Relaxed structures from a DFT study of the aqueous equilibrium [Sr(H2PO4)(H2O)7]⁺ ⇌ [Sr(HPO4)(H2O)7] + H⁺; ligand, in any protonation state: phosphate

They can include metastable forms and fragments. Learned potentials proposed many of the starting structures.

A dissolved species (16 H, 11 O, 1 P and 1 Sr atoms, charge +1, singlet), relaxed in B3LYP-D4 in a continuum of water:
29
pbc="F F F"
Sr 0.072 0.526 -0.517
O -1.162 -2.286 2.436
P 0.384 -2.26 1.949
O 0.76 -0.845 1.609
O 1.227 -2.766 3.218
O 0.5 -3.302 0.887
O -2.172 -0.591 0.275
O -1.643 0.397 -2.496
O 0.757 -1.825 -1.4
O -0.366 1.611 1.909
O 2.429 1.394 0.172
O 1.415 1.029 -2.724
O -0.543 3.022 -0.919
H 2.687 1.579 1.088
H -2.083 -1.226 1.011
H -0.233 3.735 -0.339
H 0.33 -2.223 -2.173
H 1.523 0.34 -3.399
H -1.267 1.742 2.239
H -1.496 0.834 -3.348
H 1.37 -2.088 3.9
H -2.752 -1.026 -0.368
H 0.674 -2.491 -0.673
H -0.073 0.752 2.276
H 2.95 2.006 -0.369
H -2.606 0.373 -2.386
H -0.597 3.422 -1.801
H 1.272 1.847 -3.225
H -1.357 -1.678 3.171

A dissolved species (14 H, 10 O, 1 P and 1 Sr atoms, charge +1, singlet), relaxed in B3LYP-D4 in a continuum of water:
26
pbc="F F F"
Sr -0.354 -0.606 0.478
O 0.753 -0.08 -1.718
P 1.157 1.269 -2.229
O 2.725 1.174 -2.565
O 0.883 2.455 -1.344
O 0.426 1.453 -3.648
O 1.543 -1.998 1.517
O -2.751 -1.493 0.818
O 1.353 1.28 1.152
O -1.019 -0.033 2.911
O -1.557 1.606 -0.241
O -0.562 -2.831 -0.836
H -3.428 -1.06 1.361
H -0.839 2.165 -0.614
H 1.229 1.812 1.952
H 1.576 -2.967 1.538
H -0.437 0.403 3.553
H -0.951 -3.643 -0.475
H -3.241 -1.984 0.141
H 1.305 1.915 0.402
H -2.024 2.166 0.397
H 0.492 2.35 -4.017
H -1.649 -0.542 3.444
H 0.132 -3.131 -1.444
H 2.1 -1.706 2.255
H 3.138 2.026 -2.788

A dissolved species (12 H, 9 O, 1 P and 1 Sr atoms, charge +1, singlet), relaxed in B3LYP-D4 in a continuum of water:
23
pbc="F F F"
Sr -0.082 -0.608 0.27
O 0.264 1.77 1.177
P 0.32 2.618 -0.06
O -0.924 3.257 -0.584
O 0.877 1.547 -1.159
O 1.495 3.684 0.142
O 0.366 -1.542 -2.065
O -2.214 0.667 -0.498
O -1.501 -2.733 0.256
O 2.33 -1.316 0.718
O -0.532 -1.01 2.75
H 0.733 1.794 -2.088
H 1.488 4.415 -0.5
H 0.857 -1.079 -2.761
H 0.365 -2.475 -2.328
H -2.767 0.371 -1.238
H -2.061 1.625 -0.648
H -2.139 -2.979 0.943
H -1.773 -3.223 -0.535
H 2.82 -1.134 1.534
H 3.006 -1.408 0.028
H -0.313 -0.374 3.448
H -0.614 -1.866 3.197

A dissolved species (16 H, 11 O, 1 P and 1 Sr atoms, charge +1, singlet), relaxed in B3LYP-D4 in a continuum of water:
29
pbc="F F F"
Sr 0.648 -0.3 0.064
O -2.668 0.831 -2.22
P -2.804 1.512 -0.891
O -1.309 1.563 -0.289
O -3.461 0.492 0.196
O -3.486 2.834 -0.814
O -1.519 -1.302 1.105
O 1.694 1.973 -0.62
O 2.632 -0.327 1.742
O 1.004 -2.871 0.261
O 2.659 -0.903 -1.483
O -0.547 -0.83 -2.166
O -0.053 1.324 2.098
H -1.217 1.898 0.628
H -4.427 0.405 0.131
H -1.742 -2.236 0.978
H -2.33 -0.805 0.866
H 1.152 2.68 -1.003
H 2.583 2.106 -0.983
H 3.347 -0.982 1.72
H 2.538 -0.085 2.676
H 1.874 -3.269 0.416
H 0.379 -3.44 0.737
H 2.997 -1.806 -1.583
H 3.436 -0.331 -1.585
H -0.071 -0.828 -3.009
H -1.344 -0.252 -2.3
H 0.566 1.975 2.465
H -0.532 0.971 2.864

A dissolved species (18 H, 12 O, 1 P and 1 Sr atoms, charge +1, singlet), relaxed in B3LYP-D4 in a continuum of water:
32
pbc="F F F"
Sr 0.547 0.241 -0.294
O -2.134 -0.287 -0.226
P -2.989 -0.722 1.087
O -2.371 0.085 2.19
O -2.519 -2.255 1.332
O -4.448 -0.669 0.81
O 0.015 -2.427 -0.028
O -0.564 2.135 -1.779
O -0.973 2.183 1.003
O 2.079 2.172 0.597
O 0.348 -0.344 2.304
O 2.314 0.675 -2.208
O 2.795 -0.926 0.387
O -0.24 -1.054 -2.477
H -2.448 -0.674 -1.061
H -3.125 -2.912 0.949
H -0.812 -2.552 0.479
H 0.678 -2.962 0.433
H -0.934 2.666 -1.051
H -0.052 2.756 -2.318
H -0.501 2.733 1.646
H -1.574 1.616 1.537
H 1.786 3.096 0.575
H 3.026 2.205 0.392
H 0.79 0.263 2.916
H -0.615 -0.228 2.477
H 3.237 0.909 -2.023
H 2.356 0.077 -2.97
H 2.852 -1.589 1.091
H 3.455 -1.196 -0.269
H 0.21 -1.041 -3.335
H -0.188 -1.974 -2.167

A dissolved species (12 H, 9 O, 1 P and 1 Sr atoms, charge +1, singlet), relaxed in B3LYP-D4 in a continuum of water:
23
pbc="F F F"
Sr -0.275 -0.887 0.003
O -0.048 1.386 -0.885
P 0.564 2.67 -0.409
O -0.584 3.786 -0.568
O 1.151 2.72 0.97
O 1.677 3.051 -1.507
O 2.016 -1.48 -0.942
O -1.128 -2.341 -1.911
O 0.739 0.27 2.044
O -0.48 -2.851 1.618
O -2.708 -0.289 0.467
H -0.372 4.635 -0.145
H 2.251 3.794 -1.253
H 2.376 -2.362 -1.121
H 2.773 -0.876 -1.004
H -2.053 -2.551 -2.114
H -0.602 -2.844 -2.551
H 1.455 -0.06 2.607
H 0.984 1.199 1.795
H -0.808 -3.743 1.422
H -0.351 -2.829 2.58
H -3.405 -0.881 0.792
H -3.173 0.484 0.111

A dissolved species (18 H, 12 O, 1 P and 1 Sr atoms, charge +1, singlet), relaxed in B3LYP-D4 in a continuum of water:
32
pbc="F F F"
Sr 0.533 0.267 -0.263
O -2.148 -0.278 -0.203
P -2.994 -0.734 1.11
O -2.341 0.019 2.231
O -2.558 -2.285 1.3
O -4.455 -0.638 0.855
O -0.014 -2.435 -0.007
O -0.516 2.081 -1.856
O -0.932 2.14 1.081
O 2.135 2.118 0.681
O 0.38 -0.401 2.328
O 2.346 0.705 -2.156
O 2.775 -0.967 0.34
O -0.148 -1.121 -2.435
H -2.5 -0.613 -1.045
H -3.163 -2.914 0.87
H -0.845 -2.567 0.491
H 0.645 -2.986 0.44
H -0.918 2.809 -1.356
H -0.02 2.506 -2.572
H -0.442 2.663 1.732
H -1.531 1.57 1.613
H 1.949 3.063 0.576
H 3.096 2.04 0.574
H 0.808 0.209 2.947
H -0.586 -0.305 2.503
H 2.912 1.488 -2.075
H 2.071 0.695 -3.086
H 2.774 -1.721 0.95
H 3.411 -1.203 -0.352
H 0.41 -1.214 -3.221
H -0.133 -1.992 -1.996

A dissolved species (16 H, 11 O, 1 P and 1 Sr atoms, charge +1, singlet), relaxed in B3LYP-D4 in a continuum of water:
29
pbc="F F F"
Sr 0.181 -0.365 0.469
O -1.705 0.352 -1.069
P -1.615 0.799 -2.504
O -0.805 2.185 -2.564
O -3.048 1.242 -3.073
O -1.056 -0.194 -3.481
O 2.793 -0.608 0.577
O -0.47 1.981 1.461
O 0.611 -1.59 -1.814
O 0.764 -0.437 3.04
O -2.029 -1.159 1.619
O 0.626 -2.892 1.026
O 1.327 1.646 -0.954
H 1.614 2.406 -0.421
H -2.055 -1.569 2.498
H 0.239 0.046 3.698
H -1.102 2.529 0.971
H 1.504 -1.712 -2.17
H 3.405 0.144 0.61
H 0.44 -3.577 0.366
H 0.085 -1.172 -2.541
H 2.098 1.415 -1.498
H 3.218 -1.303 1.102
H -2.837 -0.627 1.566
H 1.684 -0.329 3.327
H -0.716 2.087 2.393
H 0.365 -3.283 1.874
H -3.535 1.853 -2.494
H 0.018 2.129 -2.012

A dissolved species (18 H, 12 O, 1 P and 1 Sr atoms, charge +1, singlet), relaxed in B3LYP-D4 in a continuum of water:
32
pbc="F F F"
Sr -0.43 -0.245 -0.429
O 0.999 1.195 1.228
P 2.135 0.767 2.112
O 2.685 -0.613 1.919
O 1.702 0.872 3.657
O 3.372 1.78 1.948
O -2.07 0.09 1.634
O -2.128 -2.307 -0.326
O 0.669 1.366 -2.234
O -1.104 2.466 0.124
O -2.573 0.448 -1.797
O -0.234 -1.675 -2.654
O 0.361 -2.085 1.354
O 2.147 -0.951 -0.821
H 1.212 1.682 3.881
H 3.119 2.718 1.902
H -2.398 0.998 1.73
H -2.862 -0.468 1.674
H -2.781 -2.449 -1.029
H -1.762 -3.187 -0.148
H 1.438 1.02 -2.713
H 0.113 1.771 -2.918
H -0.289 2.388 0.662
H -0.89 3.115 -0.562
H -2.665 0.183 -2.725
H -2.843 1.378 -1.775
H 0.181 -1.293 -3.442
H -0.979 -2.196 -2.99
H -0.205 -2.236 2.126
H 1.209 -1.746 1.716
H 2.314 -1.836 -1.176
H 2.557 -0.948 0.071

A dissolved species (14 H, 10 O, 1 P and 1 Sr atoms, charge +1, singlet), relaxed in B3LYP-D4 in a continuum of water:
26
pbc="F F F"
Sr -0.678 0.378 -0.234
O 1.001 -1.488 -0.412
P 2.461 -1.501 -0.071
O 3.161 -2.862 -0.552
O 3.323 -0.384 -0.569
O 2.492 -1.569 1.548
O -1.931 1.871 -1.936
O -2.657 -0.733 0.978
O 1.471 1.585 -1.027
O -1.453 2.499 1.031
O 0.453 0.337 2.123
O -1.588 -1.168 -2.102
H -2.257 3.013 0.858
H -2.483 -1.137 -2.473
H 1.161 -0.334 2.195
H 1.74 2.47 -0.738
H -2.001 1.668 -2.882
H -2.921 -0.574 1.897
H 2.671 -3.67 -0.318
H -1.987 2.837 -1.879
H -1.241 2.665 1.963
H 2.259 1.003 -0.895
H -0.038 0.292 2.957
H -3.017 -1.606 0.757
H -1.323 -2.1 -2.155
H 3.38 -1.491 1.937

A dissolved species (12 H, 9 O, 1 P and 1 Sr atoms, charge +1, singlet), relaxed in B3LYP-D4 in a continuum of water:
23
pbc="F F F"
Sr -0.076 0.503 0.146
O 2.147 -0.713 -0.165
P 1.838 -2.163 0.105
O 1.344 -2.882 -1.241
O 2.831 -3.051 0.76
O 0.466 -2.01 0.98
O 1.079 2.063 -1.504
O -1.571 2.578 0.086
O -2.331 -0.337 0.99
O 0.829 1.348 2.363
O -0.595 -0.992 -1.971
H 1.938 1.897 -1.921
H 0.659 -2.336 -1.698
H -0.002 -2.834 1.195
H 0.773 2.909 -1.865
H -1.301 3.47 -0.18
H -2.4 2.694 0.576
H -2.533 -1.228 1.315
H -3.154 0.166 1.081
H 1.55 0.95 2.876
H 0.412 1.991 2.956
H -1.468 -1.412 -2.033
H -0.436 -0.611 -2.851

A dissolved species (18 H, 12 O, 1 P and 1 Sr atoms, charge +1, singlet), relaxed in B3LYP-D4 in a continuum of water:
32
pbc="F F F"
Sr 0.571 0.203 -0.282
O -2.119 -0.291 -0.239
P -2.993 -0.687 1.074
O -2.36 0.113 2.173
O -2.567 -2.23 1.34
O -4.448 -0.598 0.785
O -0.019 -2.464 0.028
O -0.603 2.066 -1.776
O -0.919 2.176 0.992
O 2.146 2.06 0.679
O 0.352 -0.374 2.315
O 2.365 0.754 -2.152
O 2.794 -1.066 0.277
O -0.069 -1.175 -2.451
H -2.46 -0.652 -1.075
H -3.178 -2.876 0.947
H -0.853 -2.569 0.528
H 0.63 -3.011 0.496
H -0.952 2.573 -1.021
H -0.097 2.703 -2.303
H -0.453 2.735 1.631
H -1.534 1.624 1.525
H 1.839 2.968 0.823
H 3.075 2.146 0.419
H 0.8 0.229 2.926
H -0.61 -0.239 2.482
H 2.873 1.577 -2.088
H 2.118 0.687 -3.088
H 2.797 -1.921 0.733
H 3.481 -1.142 -0.404
H 0.482 -1.259 -3.244
H -0.088 -2.061 -2.049

A dissolved species with 12 outer waters (40 H, 23 O, 1 P and 1 Sr atoms, charge +1, singlet), relaxed in B3LYP-D4 in a continuum of water:
65
pbc="F F F"
Sr -0.14 -0.482 -0.699
O -2.003 0.332 -2.308
P -1.801 0.799 -3.741
O -0.908 2.13 -3.696
O -3.153 1.315 -4.388
O -1.21 -0.225 -4.669
O 2.497 -1.106 -0.52
O -0.833 1.873 0.497
O 0.312 -1.719 -2.968
O 0.847 -0.198 1.824
O -2.32 -1.192 0.544
O -0.072 -3.053 -0.126
O 1.074 1.487 -2.036
H 1.356 2.193 -1.411
H -2.121 -1.571 1.429
H 0.247 0.329 2.383
H -1.642 2.214 0.048
H 1.258 -1.757 -3.214
H 2.922 -0.365 -0.036
H 0.797 -3.351 0.224
H -0.155 -1.246 -3.7
H 1.837 1.338 -2.652
H 2.604 -1.899 0.054
H -2.988 -0.502 0.736
H 1.683 0.318 1.74
H -1.123 1.654 1.406
H -0.723 -3.361 0.521
H -3.643 2.035 -3.879
H -0.133 2.009 -3.072
O 2.407 -3.401 1.026
H 2.988 -4.173 1.105
H 2.035 -3.224 1.927
O -4.468 3.146 -3.021
H -4.167 4.046 -3.22
H -4.103 2.938 -2.123
O 1.524 3.129 0.118
H 0.613 2.835 0.375
H 1.541 4.095 0.186
O 2.194 -2.356 5.688
H 1.739 -1.735 6.28
H 3.109 -2.035 5.662
O -3.955 0.914 1.512
H -4.773 0.744 2.002
H -3.249 1.028 2.187
O -1.588 0.853 3.048
H -1.527 1.284 3.913
H -1.659 -0.117 3.227
O 3.047 1.02 -3.839
H 3.885 1.463 -3.639
H 3.21 0.062 -3.656
O 1.016 -2.528 3.189
H 1.444 -2.427 4.071
H 1.064 -1.638 2.755
O -1.67 -1.901 3.163
H -2.244 -2.423 3.744
H -0.756 -2.26 3.277
O 3.113 -1.59 -3.098
H 3.033 -1.467 -2.117
H 3.795 -2.263 -3.241
O 3.127 1.126 1.049
H 2.691 1.96 0.749
H 3.883 1.391 1.594
O -3.228 2.225 -0.807
H -3.674 1.809 -0.037
H -2.862 1.472 -1.341

A dissolved species (13 H, 10 O, 1 P and 1 Sr atoms, singlet), relaxed in B3LYP-D4 in a continuum of water:
25
pbc="F F F"
Sr -0.155 -0.247 0.402
O -0.212 0.084 -2.262
P 0.258 1.545 -2.251
O -0.33 2.417 -3.329
O 0.175 2.082 -0.819
O 1.9 1.485 -2.479
O -1.815 1.78 0.939
O -1.587 -1.346 2.28
O 1.071 0.543 2.532
O 0.506 -2.735 0.306
O 2.398 -0.17 -0.253
O -2.348 -0.869 -1
H 2.464 0.348 -1.085
H 0.625 0.88 3.324
H -0.071 -3.459 0.594
H -1.237 2.243 0.287
H -1.777 -0.567 -1.75
H -2.347 -0.862 2.639
H 1.091 -3.126 -0.362
H 1.908 1.031 2.483
H -1.77 2.304 1.752
H -2.594 -1.783 -1.206
H 2.144 1.189 -3.37
H 2.881 -0.992 -0.423
H -1.178 -1.772 3.05

A dissolved species (11 H, 9 O, 1 P and 1 Sr atoms, singlet), relaxed in B3LYP-D4 in a continuum of water:
22
pbc="F F F"
Sr -0.044 -0.33 0.178
O -0.69 2.026 -0.874
P 0.614 2.835 -0.196
O 0.864 1.888 0.98
O 0.171 4.228 0.17
O 1.712 2.767 -1.256
O -2.066 -0.297 1.765
O 1.771 0.118 -1.631
O -1.836 -0.946 -1.561
O 0.347 -2.848 -0.215
O 1.252 -1.134 2.244
H -0.892 2.296 -1.783
H -2.005 -0.061 2.704
H -2.961 -0.037 1.496
H 1.897 1.112 -1.585
H 2.658 -0.268 -1.581
H -2.448 -0.305 -1.954
H -2.275 -1.806 -1.65
H 1.062 -3.37 0.18
H 0.109 -3.317 -1.03
H 1.57 -0.542 2.943
H 1.192 -2.009 2.657

A dissolved species (13 H, 10 O, 1 P and 1 Sr atoms, singlet), relaxed in B3LYP-D4 in a continuum of water:
25
pbc="F F F"
Sr -0.142 -0.2 0.421
O -0.139 -0.035 -2.26
P 0.209 1.459 -2.326
O -0.426 2.212 -3.465
O 0.048 2.068 -0.931
O 1.855 1.523 -2.52
O -1.839 1.795 0.945
O -1.609 -1.433 2.188
O 0.975 0.471 2.649
O 0.703 -2.633 0.296
O 2.417 0.091 -0.149
O -2.289 -0.939 -0.992
H 2.475 0.538 -1.021
H 0.484 0.714 3.449
H 0.157 -3.4 0.526
H -1.768 2.358 1.73
H -1.7 -0.683 -1.744
H -2.546 -1.208 2.302
H 1.326 -2.955 -0.373
H 1.792 0.992 2.683
H -1.32 2.249 0.24
H -2.523 -1.867 -1.14
H 2.142 1.18 -3.382
H 3.006 -0.676 -0.212
H -1.288 -1.622 3.084

A dissolved species (13 H, 10 O, 1 P and 1 Sr atoms, singlet), relaxed in B3LYP-D4 in a continuum of water:
25
pbc="F F F"
Sr -0.617 0.39 -0.1
O 1.128 -0.451 1.496
P 2.605 -0.787 1.278
O 3.358 -1.174 2.528
O 3.315 0.256 0.416
O 2.475 -2.153 0.332
O 0.394 -1.63 -1.39
O 1.491 1.614 -0.901
O -1.666 0.526 -2.459
O -2.598 -1.15 0.479
O -1.933 2.614 -0.112
O -0.893 0.994 2.472
H 3.334 -2.471 0.012
H -0.121 -2.412 -1.639
H 1.159 -1.969 -0.867
H 2.262 1.134 -0.46
H 1.733 1.711 -1.834
H -1.49 -0.121 -3.161
H -2.508 0.941 -2.702
H -3.027 -1.752 -0.148
H -2.715 -1.564 1.348
H -2.073 3.179 -0.887
H -1.958 3.214 0.649
H -0.091 0.439 2.589
H -1.566 0.619 3.06

A dissolved species (13 H, 10 O, 1 P and 1 Sr atoms, singlet), relaxed in B3LYP-D4 in a continuum of water:
25
pbc="F F F"
Sr -0.439 0.514 0.066
O 3.621 -2.37 0.509
P 2.146 -2.078 0.411
O 1.575 -2.202 -1.012
O 1.941 -0.453 0.779
O 1.256 -2.74 1.452
O -2.7 1.208 1.041
O -0.695 -1.065 2.094
O -1.528 2.011 -1.7
O -1.067 -1.773 -1.042
O 0.727 2.524 1.123
O 1.178 0.289 -1.997
H 2.663 0.089 0.42
H -3.295 1.895 0.703
H -3.029 0.995 1.928
H -0.005 -1.778 1.945
H -1.528 -1.533 2.252
H -2.326 2.554 -1.602
H -1.122 2.296 -2.532
H -1.425 -1.795 -1.942
H -0.131 -2.113 -1.117
H 0.358 3.403 1.301
H 1.544 2.475 1.643
H 1.454 -0.65 -1.823
H 0.828 0.296 -2.9

A dissolved species (11 H, 9 O, 1 P and 1 Sr atoms, singlet), relaxed in B3LYP-D4 in a continuum of water:
22
pbc="F F F"
Sr -0.521 0.203 -0.582
O 1.273 1.279 0.661
P 1.994 0.837 1.936
O 3.012 1.819 2.464
O 2.833 -0.492 1.378
O 1.027 0.308 2.995
O -2.471 -1.354 -1.156
O 0.07 0.415 -3.06
O -1.83 2.382 -0.781
O -1.211 -0.371 1.812
O 1.227 -1.685 -0.502
H -2.63 2.558 -1.3
H -1.519 -1.24 2.105
H -3.025 -1.843 -0.528
H 0.591 -0.217 -3.58
H 1.029 -2.622 -0.351
H 3.29 -0.973 2.086
H -0.388 -0.161 2.36
H -0.324 1.019 -3.709
H -1.574 3.238 -0.404
H 1.887 -1.433 0.188
H -2.739 -1.666 -2.034

A dissolved species (9 H, 8 O, 1 P and 1 Sr atoms, singlet), relaxed in B3LYP-D4 in a continuum of water:
19
pbc="F F F"
Sr 0.061 -0.001 0.542
O 1.277 0.19 -1.646
P 0.444 -0.849 -2.416
O -0.577 -1.428 -1.422
O 1.228 -1.858 -3.213
O -0.41 -0.028 -3.558
O -1.578 1.886 -0.043
O 1.66 1.805 1.382
O 1.555 -1.657 1.794
O -1.897 -1.079 1.789
H -0.968 0.666 -3.17
H -1.298 2.691 -0.507
H -2.478 1.713 -0.362
H 1.678 2.259 2.239
H 2.29 2.285 0.821
H 1.339 -2.594 1.927
H 2.524 -1.618 1.791
H -2.187 -0.89 2.696
H -2.661 -1.492 1.357

A dissolved species (15 H, 11 O, 1 P and 1 Sr atoms, singlet), relaxed in B3LYP-D4 in a continuum of water:
28
pbc="F F F"
Sr 0.47 0.507 0.109
O -1.196 -1.188 1.098
P -1.687 -2.288 0.153
O -0.648 -3.375 -0.052
O -2.933 -3.057 0.88
O -2.219 -1.676 -1.15
O -2.007 1.03 -0.787
O 2.247 0.922 1.95
O -0.913 1.156 2.345
O 0.043 -0.614 -2.268
O 1.629 -1.887 0.25
O 0.397 3.077 -0.272
O 2.652 0.949 -1.26
H -3.697 -2.476 1.027
H -2.116 1.49 -1.633
H -2.275 0.091 -0.965
H 2.139 1.564 2.668
H 3.204 0.846 1.817
H -1.61 1.826 2.283
H -1.354 0.3 2.143
H 0.674 -1.285 -2.568
H -0.791 -1.11 -2.066
H 2.294 -2.121 -0.413
H 0.889 -2.539 0.125
H 1.181 3.647 -0.227
H -0.335 3.631 0.038
H 3.321 1.599 -0.994
H 2.644 0.981 -2.229

A dissolved species (13 H, 10 O, 1 P and 1 Sr atoms, singlet), relaxed in B3LYP-D4 in a continuum of water:
25
pbc="F F F"
Sr -0.24 -0.348 -0.38
O -1.256 1.065 1.339
P -0.608 1.702 2.578
O 0.22 0.667 3.352
O 0.459 2.811 1.992
O -1.554 2.508 3.438
O 1.054 -1.186 1.709
O -2.646 -0.403 -1.378
O -1.117 -2.76 -0.015
O -0.15 1.365 -2.326
O 1.818 1.293 0.014
O 1.35 -1.64 -1.981
H 1.031 2.403 1.306
H 0.761 -0.526 2.418
H 0.87 -2.064 2.071
H -3.2 0.393 -1.351
H -2.862 -0.827 -2.223
H -1.75 -3.204 -0.6
H -0.585 -3.472 0.372
H -0.737 1.352 -3.097
H 0.647 1.832 -2.619
H 2.611 0.918 0.43
H 2.152 1.839 -0.716
H 2.006 -1.206 -2.548
H 1.725 -2.513 -1.784

A dissolved species (15 H, 11 O, 1 P and 1 Sr atoms, singlet), relaxed in B3LYP-D4 in a continuum of water:
28
pbc="F F F"
Sr 0.497 0.465 0.118
O -1.147 -1.228 1.153
P -1.649 -2.33 0.215
O -0.619 -3.426 0.012
O -2.898 -3.085 0.95
O -2.176 -1.72 -1.089
O -2.01 0.989 -0.72
O 2.279 0.912 1.945
O -0.863 1.13 2.367
O 0.083 -0.701 -2.255
O 1.657 -1.923 0.241
O 0.433 3.023 -0.323
O 2.689 0.878 -1.242
H -3.649 -2.491 1.118
H -2.134 1.449 -1.563
H -2.257 0.046 -0.901
H 2.151 1.537 2.675
H 3.235 0.903 1.782
H -1.567 1.794 2.31
H -1.299 0.269 2.176
H -0.116 -0.117 -3.003
H -0.774 -1.152 -2.043
H 2.298 -2.15 -0.449
H 0.92 -2.583 0.144
H 1.219 3.591 -0.295
H -0.295 3.584 -0.014
H 3.255 1.656 -1.12
H 2.735 0.68 -2.19

A dissolved species with 12 outer waters (39 H, 23 O, 1 P and 1 Sr atoms, singlet), relaxed in B3LYP-D4 in a continuum of water:
64
pbc="F F F"
Sr 0.419 0.012 -0.111
O -0.835 -1.374 1.531
P -1.369 -2.761 1.155
O -0.273 -3.824 1.246
O -2.481 -3.152 2.257
O -2.037 -2.735 -0.224
O -2.223 -0.061 -0.732
O 2.26 1.319 1.234
O -0.734 1.89 1.393
O -0.097 -1.869 -1.923
O 1.881 -2.262 0.639
O 0.548 2 -1.881
O 2.684 -0.249 -1.582
H -2.875 -2.35 2.708
H -2.546 0.226 -1.62
H -2.346 -1.041 -0.661
H 2.024 1.445 2.178
H 3.147 0.891 1.188
H -0.723 2.81 1.026
H -1.684 1.675 1.532
H 0.662 -2.475 -2.044
H -0.809 -2.373 -1.451
H 2.532 -2.188 1.353
H 1.183 -2.893 0.964
H 1.169 2.657 -1.478
H 0.942 1.75 -2.731
H 2.822 0.339 -2.34
H 2.749 -1.165 -1.934
O -0.608 -0.731 4.122
H -0.617 -1.003 3.164
H -0.129 0.122 4.117
O 2.455 -2.965 -1.896
H 2.401 -2.914 -0.909
H 2.993 -3.741 -2.111
O 0.824 1.675 3.589
H 0.168 1.872 2.871
H 0.854 2.466 4.148
O 4.493 -0.075 0.518
H 5.29 0.43 0.298
H 3.991 -0.152 -0.326
O -3.338 0.946 1.489
H -4.08 1.542 1.311
H -3.068 0.568 0.608
O -0.69 -0.393 -4.165
H 0.093 0.157 -4.315
H -0.465 -0.947 -3.378
O -2.881 0.988 -3.179
H -2.097 0.576 -3.614
H -2.585 1.886 -2.917
O -3.35 -0.939 3.534
H -2.464 -0.751 3.917
H -3.439 -0.272 2.814
O 2.033 3.606 -0.27
H 2.869 4.052 -0.469
H 2.249 2.862 0.345
O -0.61 4.388 0.279
H 0.34 4.294 0.054
H -1.083 4.195 -0.558
O 0.039 -5.492 -0.846
H 0.828 -6.011 -0.635
H -0.076 -4.879 -0.071
O -1.761 3.41 -2.172
H -1.667 4.074 -2.871
H -0.902 2.916 -2.163
